Relaxed surfaces of BaSiCdSe4 (I222)

Miller indices refer to the conventional cell with roughly a = 8.1 Å, b = 7.7 Å, c = 6.5 Å. A slab's termination, or an adsorbate's site, needn't be the most stable one. Unless it was free, the lattice is the bulk crystal's, which may come from another functional.

A (010) slab (4 Ba, 4 Cd, 16 Se and 4 Si atoms), relaxed in r2SCAN+rVV10:
28
Lattice="6.4989 0 0 0 8.0961 0 0 0 30.1097" pbc="T T F"
Se 5.234 2.672 7.868
Se 1.265 5.425 7.868
Cd 3.249 4.048 8.921
Si 0 4.048 9.177
Ba 0 0 9.36
Se 1.426 2.772 10.455
Se 5.073 5.325 10.455
Se 4.611 1.285 11.819
Se 1.888 6.811 11.819
Ba 3.249 4.048 13.039
Si 3.249 0 13.144
Cd 0 0 13.186
Se 1.911 1.317 14.458
Se 4.588 6.779 14.458
Se 5.16 2.731 15.652
Se 1.338 5.365 15.652
Cd 3.249 4.048 16.924
Si 0 4.048 16.966
Ba 0 0 17.071
Se 1.361 2.763 18.291
Se 5.138 5.333 18.291
Se 4.676 1.276 19.655
Se 1.823 6.82 19.655
Ba 3.249 4.048 20.75
Si 3.249 0 20.933
Cd 0 0 21.189
Se 1.984 1.377 22.242
Se 4.515 6.72 22.242

A (100) slab (4 Ba, 4 Cd, 16 Se and 4 Si atoms), relaxed in r2SCAN+rVV10:
28
Lattice="6.4989 0 0 0 7.7773 0 0 0 30.5432" pbc="T T F"
Se 5.099 1.317 7.904
Se 1.4 6.46 7.904
Si 0 0 9.133
Cd 3.249 0 9.277
Ba 3.249 3.889 9.284
Se 1.31 1.361 10.477
Se 5.188 6.416 10.477
Se 4.592 2.572 11.973
Se 1.907 5.206 11.973
Ba 0 0 13.216
Cd 0 3.889 13.272
Si 3.249 3.889 13.285
Se 1.895 2.567 14.575
Se 4.604 5.211 14.575
Se 5.144 1.322 15.968
Se 1.355 6.455 15.968
Si 0 0 17.258
Cd 3.249 0 17.271
Ba 3.249 3.889 17.328
Se 1.342 1.317 18.571
Se 5.157 6.46 18.571
Se 4.56 2.527 20.067
Se 1.939 5.25 20.067
Ba 0 0 21.26
Cd 0 3.889 21.266
Si 3.249 3.889 21.41
Se 1.849 2.572 22.639
Se 4.649 5.206 22.639

A (110) slab (6 Ba, 6 Cd, 24 Se and 6 Si atoms), relaxed in r2SCAN+rVV10:
42
Lattice="6.4989 0 0 0 11.2265 0 0 0 32.6261" pbc="T T F"
Ba 0.029 0.01 8.433
Se 4.649 2.631 8.835
Se 1.273 8.359 8.819
Se 1.939 4.592 10.608
Se 5.267 6.314 10.615
Si 3.289 2.767 10.676
Cd 3.13 7.75 10.666
Si 6.445 8.256 10.686
Se 4.915 9.96 10.718
Se 1.907 0.919 10.752
Cd 0.006 2.854 10.761
Se 1.326 8.326 12.525
Se 4.594 2.728 12.564
Ba 0.083 5.403 13.51
Ba 3.313 10.978 13.508
Se 1.373 2.474 14.458
Se 4.603 8.069 14.457
Se 5.172 0.615 16.275
Si 0.024 2.469 16.313
Cd 3.27 2.469 16.313
Se 1.906 6.231 16.295
Cd 0.001 8.082 16.313
Si 3.258 8.082 16.313
Se 1.906 9.932 16.331
Se 5.172 4.322 16.351
Se 1.373 2.463 18.168
Se 4.603 8.094 18.17
Ba 3.313 5.185 19.118
Ba 0.083 10.761 19.116
Se 4.594 2.209 20.062
Se 1.326 7.837 20.101
Cd 0.006 2.083 21.865
Se 1.907 4.018 21.874
Se 4.915 6.204 21.908
Si 6.445 7.907 21.94
Se 1.939 0.345 22.018
Si 3.289 2.17 21.951
Cd 3.13 8.414 21.96
Se 5.267 9.85 22.011
Se 4.649 2.306 23.791
Se 1.273 7.805 23.807
Ba 0.029 4.927 24.194

A (010) slab (6 Ba, 6 Cd, 24 Se and 6 Si atoms), relaxed in r2SCAN+rVV10 with the first 14 atoms held:
42
Lattice="6.4989 0 0 0 8.0961 0 0 0 37.887" pbc="T T F"
Se 5.15 2.749 15.677
Se 1.349 5.348 15.677
Ba 0 0 16.999
Si 0 4.048 16.999
Cd 3.249 4.048 16.999
Se 1.349 2.749 18.321
Se 5.15 5.348 18.321
Se 4.598 1.3 19.566
Se 1.9 6.797 19.566
Cd 0 0 20.888
Si 3.249 0 20.888
Ba 3.249 4.048 20.888
Se 1.9 1.3 22.21
Se 4.598 6.797 22.21
Se 5.233 2.674 7.873
Se 1.266 5.422 7.873
Cd 3.249 4.048 8.935
Si 0 4.048 9.185
Ba 0 0 9.355
Se 1.425 2.77 10.463
Se 5.074 5.326 10.463
Se 4.608 1.29 11.813
Se 1.891 6.806 11.813
Si 3.249 0 13.136
Ba 3.249 4.048 13.061
Cd 0 0 13.165
Se 1.908 1.315 14.448
Se 4.591 6.781 14.448
Se 5.157 2.733 23.439
Se 1.341 5.363 23.439
Cd 3.249 4.048 24.722
Ba 0 0 24.826
Si 0 4.048 24.751
Se 1.358 2.758 26.074
Se 5.141 5.338 26.074
Se 4.674 1.278 27.424
Se 1.824 6.818 27.424
Ba 3.249 4.048 28.532
Si 3.249 0 28.702
Cd 0 0 28.952
Se 1.983 1.374 30.014
Se 4.516 6.722 30.014
